Relaxed structures: amorphous Zr67W22Mo11

A learned potential made each cell by melting and quenching, and DFT then relaxed it at 0 K.

A cell of the glass, with its volume free (11 Mo, 22 W and 67 Zr atoms), relaxed in r2SCAN:
100
Lattice="12.7624 0 0 0 12.7624 0 0 0 12.7624" pbc="T T T"
Zr 6.214 3.752 0.005
Zr 9.298 4.408 0.323
Mo 8.366 7.854 0.473
Zr 10.659 12.126 0.629
W 3.356 12.482 0.624
Zr 6.045 0.608 0.776
Zr 7.819 10.884 0.819
W 5.954 8.534 0.933
Zr 2.728 9.263 0.885
W 3.783 2.418 1.028
Zr 11.524 2.24 1.144
W 1.508 3.863 1.25
Zr 4.089 5.509 1.495
Mo 10.244 9.401 1.521
Zr 11.845 5.108 1.837
Mo 8.613 1.131 2.122
Zr 1.366 1.026 2.228
Zr 12.74 7.913 2.203
W 5.179 10.716 2.213
Mo 9.722 6.71 2.484
Zr 6.993 6.03 2.565
Zr 12.628 10.972 2.779
W 2.674 11.065 2.835
Zr 6.061 3.059 2.91
Zr 9.359 3.863 3.423
Zr 4.296 8.269 3.416
Zr 7.606 8.886 3.359
W 6.887 12.237 3.397
W 3.014 3.193 3.51
Zr 1.861 5.856 3.503
Zr 9.544 11.308 3.531
Zr 4.262 0.503 3.619
W 0.296 3.214 3.751
Zr 11.056 1.223 3.965
W 10.706 8.612 4.109
Zr 4.596 5.497 4.539
Zr 11.745 5.803 4.747
Zr 1.144 8.577 4.739
Zr 7.725 1.463 5.028
Zr 1.162 0.874 5.265
Zr 8.86 6.401 5.439
Zr 5.763 10.172 5.379
W 4.697 2.697 5.512
W 6.855 4.345 5.458
Zr 11.835 10.759 5.665
Zr 2.667 11.013 5.656
W 6.393 7.436 5.929
W 8.429 11.62 6.001
W 8.913 9.179 6.068
Zr 2.268 3.875 6.261
Zr 9.261 3.356 6.426
Zr 12.22 3.222 6.516
Zr 3.653 7.849 6.459
Zr 5.602 12.603 6.506
Mo 11.328 8 6.72
Zr 10.784 0.538 6.913
Zr 0.856 6.366 7.015
Zr 3.108 1.03 7.479
Zr 4.678 5.147 7.572
W 10.827 5.626 7.695
Mo 0.6 11.901 7.744
Zr 1.104 9.281 7.76
Zr 5.998 2.557 8.017
Zr 8.191 0.575 8.139
Zr 10.261 10.494 8.233
Zr 7.755 5.129 8.309
Zr 7.198 10.299 8.301
Zr 4.144 10.453 8.476
Mo 10.417 2.95 8.794
Zr 5.79 7.654 8.932
Zr 0.334 1.319 9.043
Zr 9.084 7.695 8.966
Mo 5.189 0.22 9.21
Zr 0.477 4.279 9.368
Zr 2.683 6.496 9.402
Mo 3.161 2.734 9.551
Zr 12.282 7.407 9.699
Mo 5.465 4.591 10.068
W 10.223 5.157 10.213
Zr 12.394 10.631 10.175
Zr 2.565 12.304 10.236
Zr 10.337 0.162 10.263
Zr 7.962 2.752 10.472
Zr 2.147 9.203 10.684
Zr 7.41 12.257 10.83
W 7.174 9.034 11.029
W 11.112 2.587 11.146
W 4.592 1.6 11.303
Zr 7.464 6.126 11.288
Zr 9.764 9.811 11.351
Zr 3.125 4.37 11.602
Zr 4.549 7.285 11.704
Zr 5.03 10.722 11.729
Zr 1.386 1.926 11.919
W 12.402 4.583 11.981
Zr 10.864 7.067 12.327
Zr 1.412 6.705 12.487
Mo 8.822 1.488 12.602
W 12.538 9.352 12.707
Zr 0.815 11.825 12.653

A cell of the glass, with its volume free (11 Mo, 22 W and 67 Zr atoms), relaxed in r2SCAN:
100
Lattice="12.7498 0 0 0 12.7498 0 0 0 12.7498" pbc="T T T"
Zr 10.827 5.851 0.015
Zr 6.338 3.257 0.119
Mo 2.564 0.353 0.256
Zr 3.129 3.182 0.283
Zr 7.925 5.983 0.549
Zr 1.42 5.944 0.577
Zr 4.405 8.613 0.84
Zr 9.874 8.625 0.888
Mo 7.154 8.717 1.162
Zr 12.197 11.13 1.236
W 1.497 8.932 1.331
W 4.823 0.865 1.376
W 0.857 2.108 1.541
W 9.245 11.423 1.537
Zr 10.912 1.215 2.01
Zr 6.407 11.261 2.059
Zr 3.157 11.123 2.219
Zr 7.706 1.471 2.261
Zr 11.53 4.087 2.323
Mo 8.294 4.013 2.482
Zr 6.112 6.601 2.836
Zr 12.471 6.967 2.827
Zr 5 3.587 2.874
W 2.84 1.598 3.036
Zr 2.892 7.346 3.085
Mo 11.156 9.272 3.109
Zr 1.818 4.457 3.247
Zr 9.412 6.318 3.375
Zr 8.378 9.5 3.616
Zr 0.924 12.486 3.623
Mo 0.708 9.705 3.804
Zr 5.238 9.064 3.878
Zr 10.844 11.729 4.088
Zr 4.821 0.092 4.588
Zr 8.203 12.572 4.553
Zr 9.725 2.85 4.67
W 6.864 4.881 4.691
Zr 0.154 2.316 4.789
W 11.692 5.18 4.974
Zr 6.788 2.426 5.342
Zr 2.96 10.227 5.324
Zr 3.525 2.827 5.579
Zr 4.238 5.847 5.641
Zr 10.756 7.994 5.565
Zr 1.196 7.659 5.684
Mo 6.364 10.521 5.701
Zr 7.38 7.642 5.823
Zr 1.302 4.779 6.231
Zr 12.601 10.422 6.492
Zr 9.272 10.549 6.472
Zr 2.101 0.019 6.554
Zr 9.123 5.306 6.572
Zr 10.825 0.556 6.85
W 11.371 3.507 7.059
Zr 4.718 8.367 7.091
Zr 7.18 0.151 7.3
W 4.602 11.299 7.508
Zr 6.215 4.303 7.618
W 11.924 6.253 7.642
Mo 1.088 2.154 7.673
Mo 9.052 2.547 7.8
W 9.662 7.707 8.113
Mo 2.225 10.009 8.087
Zr 4.491 1.567 8.193
W 3.195 4.142 8.229
Zr 2.105 6.904 8.368
W 7.135 6.945 8.499
Zr 7.293 9.776 8.625
W 0.419 4.272 8.996
W 10.274 10.175 8.998
Zr 12.609 12.037 9.062
Zr 12.608 8.829 9.22
W 4.652 6.194 9.389
Zr 10.234 4.843 9.583
Zr 9.071 12.51 9.599
Zr 11.224 1.959 9.679
Zr 4.351 9.372 9.723
Zr 2.891 12.194 9.69
W 5.942 12.148 9.768
Zr 7.239 2.165 9.882
Zr 2.025 2.18 10.31
W 4.724 3.71 10.409
Zr 7.31 5.123 10.532
W 12.707 6.359 10.58
W 2.385 5.043 10.777
Zr 9.602 7.824 10.751
Zr 2.482 7.828 11.227
Zr 6.354 7.86 11.228
W 4.66 1.226 11.258
Mo 10.986 10.567 11.44
Zr 7.922 10.412 11.723
Zr 1.526 10.586 11.745
Zr 12.666 0.518 11.955
Zr 12.59 3.649 11.971
Zr 4.706 11.179 12.175
W 9.988 0.133 12.299
Mo 12.432 8.34 12.296
Zr 7.197 0.348 12.366
Zr 9.37 2.989 12.366
Zr 4.639 5.758 12.65

A cell of the glass, with its volume free (11 Mo, 22 W and 67 Zr atoms), relaxed in r2SCAN:
100
Lattice="12.7557 0 0 0 12.7557 0 0 0 12.7557" pbc="T T T"
Zr 8.03 8.498 0.452
W 12.188 11.63 0.472
Zr 6.099 3.751 0.803
W 5.579 6.766 0.827
W 3.573 4.858 1.028
Zr 11.895 1.979 1.06
Zr 9.157 0.013 1.223
Zr 1.808 0.197 1.191
W 1.722 3.083 1.245
Zr 0.588 5.753 1.163
Mo 4.842 9.142 1.279
W 8.109 5.727 1.589
W 6.174 0.683 1.891
Zr 10.549 4.456 2.007
Zr 7.05 10.786 2.178
Zr 2.874 7.534 2.415
Zr 0.671 9.935 2.559
Zr 3.971 11.374 2.639
Mo 11.515 12.699 2.597
Zr 4.034 2.06 2.758
Zr 10.854 7.214 2.798
Zr 7.979 2.59 2.894
Zr 10.083 10.085 2.905
W 7.695 7.844 3.165
Zr 5.549 5.66 3.304
Zr 1.039 1.764 3.67
Mo 12.511 4.488 3.66
Zr 2.656 4.562 3.719
Zr 4.973 8.765 4.106
W 0.803 6.926 4.32
Zr 8.822 12.524 4.312
Zr 10.643 2.342 4.404
Zr 8.671 5.056 4.581
Zr 5.804 0.249 4.79
Zr 12.117 11.781 4.795
Zr 5.847 3.441 4.99
W 7.397 10.017 4.99
W 11.897 8.871 5.091
Zr 2.079 9.334 5.233
W 3.269 6.636 5.349
W 9.222 7.995 5.252
Zr 2.574 12.222 5.347
Zr 11.288 6.016 5.83
Zr 6.402 6.849 5.946
W 8.177 1.989 5.953
Zr 3.258 2.263 6.105
Mo 9.792 10.534 6.126
Zr 1.159 4.658 6.26
W 4.986 10.521 6.265
Zr 0.036 1.665 6.363
W 10.221 0.366 6.87
Zr 7.405 12.082 7.284
Zr 10.411 3.359 7.442
Zr 0.849 7.599 7.444
W 5.938 2.022 7.516
Mo 7.382 4.076 7.506
Zr 4.393 4.815 7.501
Zr 12.506 10.691 7.478
Mo 4.346 0.01 7.58
Zr 8.829 6.273 7.582
Zr 4.009 8.086 7.622
W 10.616 8.48 7.61
Zr 7.548 9.139 7.717
W 2.628 10.562 7.776
Zr 1.571 0.353 8.31
Zr 0.591 3.525 8.868
Mo 11.61 0.924 8.979
Zr 11.437 6.011 9.001
W 10.015 11.119 8.965
Zr 8.532 1.436 9.097
Zr 6.269 6.459 9.217
Zr 5.169 10.493 9.189
Zr 3.487 2.484 9.271
Mo 2.634 6.012 9.319
W 5.709 0.511 9.857
Mo 11.824 8.751 9.889
Zr 2.116 9.076 9.971
Zr 9.022 4.543 10.054
Zr 8.943 8.178 10.194
Zr 6.274 3.396 10.263
W 3.188 12.288 10.345
Zr 7.769 11.194 10.484
Zr 0.016 11.267 10.481
W 0.532 6.572 10.733
Zr 1.04 1.318 11.205
Mo 4.567 5.238 11.217
Zr 10.489 0.559 11.292
Zr 5.423 8.497 11.317
Zr 11.72 3.78 11.351
Zr 1.979 4.196 11.429
Mo 7.329 5.959 11.782
Zr 7.269 1.089 12.044
Zr 10.12 10.325 12.098
Zr 4.095 1.845 12.243
Zr 2.825 7.227 12.209
Zr 10.422 6.432 12.268
Zr 5.281 11.598 12.433
Zr 2.454 10.425 12.602
Zr 8.985 3.341 12.671
Zr 12.615 8.652 12.671

A cell of the glass, with its volume free (11 Mo, 22 W and 67 Zr atoms), relaxed in r2SCAN:
100
Lattice="12.7559 0 0 0 12.7559 0 0 0 12.7559" pbc="T T T"
Zr 3.1 6.418 0
Zr 9.994 1.759 0.448
W 9.4 6.596 0.35
W 0.571 8.605 0.419
Zr 2.209 1.325 0.791
Zr 6.138 6.998 0.788
Zr 8.589 9.215 0.784
W 11.447 10.448 0.874
Zr 1.603 11.105 0.891
Zr 4.253 9.252 1.21
Zr 7.869 4.362 1.446
Mo 9.283 12.035 1.351
Mo 4.409 12.434 1.414
Zr 7.101 1.224 1.581
Zr 4.534 3.16 1.941
Zr 11.045 4.498 1.941
Zr 1.59 4.823 2.032
Zr 11.198 7.683 2.249
Zr 11.952 0.052 2.327
W 4.138 6.005 2.571
Zr 1.979 7.851 2.873
Zr 6.462 10.78 2.96
W 9.802 2.178 3.106
Zr 7.814 7.713 3.236
Zr 0.155 2.757 3.441
Zr 9.829 10.306 3.407
Zr 0.072 10.002 3.511
Zr 3.298 10.781 3.581
Zr 2.018 0.656 3.737
Zr 5.109 0.672 3.991
Zr 9.251 5.369 4.176
Zr 7.434 2.683 4.306
Zr 6.062 5.132 4.275
Zr 8.614 12.729 4.269
Zr 5.021 8.161 4.402
Zr 12.381 5.583 4.46
Zr 3.28 3.268 4.682
Mo 10.017 8.082 5.035
Zr 2.6 6.072 5.053
Zr 11.54 0.531 5.302
Mo 10.632 3.208 5.272
Zr 7.564 9.97 5.563
Mo 2.712 8.924 5.904
W 7.538 6.962 6.031
W 4.503 10.68 6.004
Zr 1.284 11.445 5.956
Zr 12.62 8.042 6.06
W 3.42 0.464 6.192
Zr 10.753 10.55 6.344
Zr 0.955 2.17 6.438
Zr 5.572 2.656 6.712
W 7.912 4.264 6.708
Zr 5.016 5.9 6.949
Zr 6.251 12.561 6.878
Zr 8.969 1.469 6.963
Zr 10.269 5.95 7.19
Zr 0.548 5.109 7.377
W 9.068 8.456 7.644
W 11.064 3.161 7.757
Zr 5.909 8.85 7.845
Zr 3.117 3.927 8.146
Zr 2.709 7.435 8.243
Zr 0.71 9.9 8.17
W 1.639 0.034 8.418
Zr 8.697 11.465 8.462
Zr 11.716 12.693 8.549
W 7.451 6.356 8.605
Zr 3.459 10.81 8.748
Zr 4.142 1.175 9.054
W 7.118 1.593 9.133
W 8.844 4.129 9.193
Mo 10.762 9.593 9.156
W 5.844 3.799 9.466
Zr 0.632 2.506 9.555
Zr 12.649 7.501 9.632
Mo 11.643 4.677 9.792
Zr 6.087 11.605 9.852
W 1.604 5.416 10.143
Zr 4.616 6.154 10.066
Zr 10.231 1.822 10.224
W 9.995 6.626 10.152
Zr 8.142 8.781 10.45
Zr 0.156 10.734 10.91
Mo 1.968 0.456 10.956
Zr 2.392 8.837 11.078
Zr 5.256 8.971 11.074
Zr 7.436 5.775 11.282
Zr 9.89 11.331 11.306
Zr 3.044 3.52 11.386
Mo 8.004 0.438 11.525
W 7.746 2.892 11.517
Mo 3.774 11.525 11.773
Zr 5.215 1.307 11.851
W 10.014 4.357 11.863
W 10.842 8.541 11.857
Mo 12.271 0.218 12.085
W 5.553 4.219 12.4
Zr 12.434 6.084 12.371
Zr 12.701 3.004 12.493
Zr 6.668 11.227 12.728

A cell of the glass, with its volume free (11 Mo, 22 W and 67 Zr atoms), relaxed in r2SCAN:
100
Lattice="12.7703 0 0 0 12.7703 0 0 0 12.7703" pbc="T T T"
Mo 2.807 0.978 0.031
W 10.216 4.86 0.031
Zr 7.523 0.219 0.086
Zr 8.144 6.788 0.24
W 11.133 7.351 0.374
Zr 12.565 0.999 0.585
Zr 7.564 3.563 0.864
Zr 5.232 7.266 0.997
Zr 1.755 8.046 1.031
Zr 2.056 11.336 0.979
Zr 12.131 10.165 1.191
W 9.966 2.559 1.492
Zr 12.442 4.599 1.578
Zr 2.718 5.419 1.845
Zr 10.069 12.265 1.905
Zr 4.962 12.658 1.906
Zr 4.815 3.026 1.993
W 7.259 11.005 2.019
Zr 9.373 9.059 2.075
Zr 4.357 9.771 2.098
Zr 2.009 2.048 2.451
Zr 9.278 5.495 2.781
W 6.092 5.438 2.903
Zr 11.931 7.503 3.016
Zr 7.587 1.179 3.137
Mo 0.206 12.3 3.265
Zr 6.983 8.151 3.548
Zr 11.664 2.06 3.574
Zr 1.51 9.617 3.64
Mo 2.933 12.067 3.735
Zr 4.098 7.359 3.999
W 11.174 10.45 4.059
Mo 0.549 4.082 4.168
W 4.481 1.382 4.369
Zr 3.468 4.246 4.42
Mo 6.365 3.488 4.552
Zr 8.094 11.008 4.576
W 9.947 0.247 4.66
Zr 1.376 6.599 4.651
W 9.719 8.327 4.827
Zr 5.026 10.615 4.996
Zr 9.104 3.065 5.094
Zr 1.601 1.559 5.265
Zr 11.328 5.49 5.52
Zr 8.27 5.903 5.455
W 12.333 8.794 5.733
W 6.609 1.004 5.796
W 12.13 12.322 5.886
W 1.766 11.397 5.982
Zr 5.525 5.779 6.18
W 7.639 8.676 6.421
Zr 2.557 8.707 6.474
W 3.98 12.712 6.472
Mo 1.154 4.164 6.636
Zr 11.754 2.425 6.809
Zr 4.053 2.879 6.99
W 2.958 5.868 7.014
Zr 9.96 10.538 6.986
Zr 8.861 0.636 7.184
Mo 6.729 10.997 7.355
Zr 10.297 7.543 7.539
Zr 7.081 3.441 7.566
W 9.559 4.715 7.7
Zr 1.561 0.687 7.982
Zr 0.384 7 7.967
Zr 5.292 8.252 7.978
W 7.534 6.436 8.24
Zr 0.34 10.19 8.189
Zr 5.8 0.477 8.544
Zr 3.581 10.852 8.638
W 11.829 4.665 8.764
Zr 11.36 12.606 8.768
Zr 9.9 2.586 9.32
Zr 1.786 4.359 9.309
Zr 4.85 4.829 9.422
Zr 8.233 8.937 9.354
Zr 2.818 7.468 9.463
Mo 10.894 9.67 9.661
W 6.047 10.433 9.789
Zr 3.496 1.806 9.921
Zr 8.493 12.021 9.899
Zr 0.28 1.785 10.343
Zr 10.377 6.81 10.461
Zr 6.994 2.235 10.577
Zr 7.997 4.805 10.58
Zr 6.098 7.234 10.771
Zr 1.581 11.902 10.789
Zr 0.294 9.07 11.211
Mo 11.93 3.717 11.388
W 11.661 11.653 11.465
Zr 4.769 12.095 11.597
Zr 0.432 6.063 11.656
Zr 3.746 9.228 11.663
Zr 10.015 1.458 11.81
Mo 3.311 6.123 11.79
Zr 9.599 9.998 12.131
W 4.988 2.119 12.223
Zr 2.277 3.552 12.214
Mo 5.369 4.809 12.419
Zr 6.672 9.732 12.543

A cell of the glass, with its volume free (11 Mo, 22 W and 67 Zr atoms), relaxed in r2SCAN:
100
Lattice="12.7336 0 0 0 12.7336 0 0 0 12.7336" pbc="T T T"
W 6.625 12.371 0.036
Zr 5.497 6.424 0.362
Zr 11.855 10.377 0.444
Zr 8.583 7.165 0.522
Zr 9.036 11.354 0.451
Zr 10.363 4.426 0.688
Zr 8.239 1.989 0.802
W 11.292 7.311 0.824
Zr 10.984 0.997 0.897
Zr 0.494 2.805 0.86
Zr 3.948 11.589 0.994
Zr 5.571 3.449 1.097
W 1.033 12.696 1.283
Zr 1.2 7.702 1.479
Mo 3.026 1.794 1.593
Zr 2.86 5.128 1.628
Mo 7.732 4.825 2.216
Zr 5.729 0.659 2.539
Zr 9.608 9.334 2.549
Zr 1.651 10.408 2.526
Zr 6.751 10.565 2.478
Zr 4.197 8.316 2.61
Mo 8.594 0.179 2.746
Zr 12.388 5.213 2.871
W 9.736 6.309 2.961
W 5.303 5.619 3.242
Zr 7.128 7.691 3.229
Zr 11.202 11.817 3.16
Zr 10.234 2.855 3.281
Mo 0.117 1.328 3.477
Zr 12.157 8.368 3.789
Zr 2.851 0.334 3.989
Zr 7.585 2.482 4.116
Zr 4.656 3.1 4.094
Zr 1.767 3.295 4.154
Zr 2.359 6.24 4.261
Zr 4.786 10.585 4.74
Zr 2.29 9.088 5.093
Zr 8.252 11.392 5.078
Mo 0.572 11.503 5.089
W 10.199 5.442 5.372
Zr 7.429 5.484 5.487
Zr 4.891 7.298 5.457
Zr 9.666 8.12 5.494
Zr 11.846 3.35 5.625
Zr 10.584 0.439 5.756
Zr 5.595 0.569 5.771
W 11.318 10.309 5.785
W 0.748 1.187 6.19
Mo 3.941 4.771 6.15
Zr 0.015 6.397 6.153
Zr 7.004 9.005 6.323
W 3.247 2.207 6.607
Zr 9.038 3.053 6.68
Zr 2.856 12.028 6.9
Zr 5.942 3.234 7.36
W 1.128 3.746 7.452
Zr 0.949 9.449 7.464
Zr 2.813 6.804 7.763
W 6.201 11.323 7.794
Zr 8.07 0.625 7.865
Zr 4.164 9.464 7.888
Zr 9.412 10.528 7.968
W 12.482 11.968 7.984
Zr 11.096 4.88 8.152
Zr 5.831 6.471 8.22
Zr 8.813 7.226 8.275
Zr 11.362 1.777 8.401
Zr 11.483 8.212 8.62
W 1.589 1.344 8.824
Zr 4.536 0.874 9.01
Zr 3.256 3.935 9.039
Zr 8.124 4.451 9.127
Zr 0.733 6.112 9.418
W 6.806 9.173 9.384
W 1.931 11.516 9.464
W 2.121 8.876 10.034
W 12.191 10.362 10.162
Mo 7.346 11.52 10.302
Mo 4.678 7.752 10.401
Zr 9.895 12.336 10.423
Zr 7.13 1.778 10.539
Zr 0.226 3.401 10.496
Zr 5.479 4.507 10.729
Zr 4.515 11.021 10.658
W 7.348 6.917 10.755
Zr 10.041 2.753 10.939
Zr 10.47 6.1 10.855
Zr 9.53 9.097 10.919
Zr 12.553 0.34 11.129
Mo 2.632 6.312 11.364
W 0.053 8.15 11.507
W 2.435 0.715 11.57
Zr 2.874 3.484 11.913
Mo 7.82 4.546 12.032
Mo 4.839 1.23 12.078
W 1.644 10.861 12.079
Zr 6.503 9.35 12.423
W 0.361 5.54 12.518
Zr 3.421 8.767 12.621
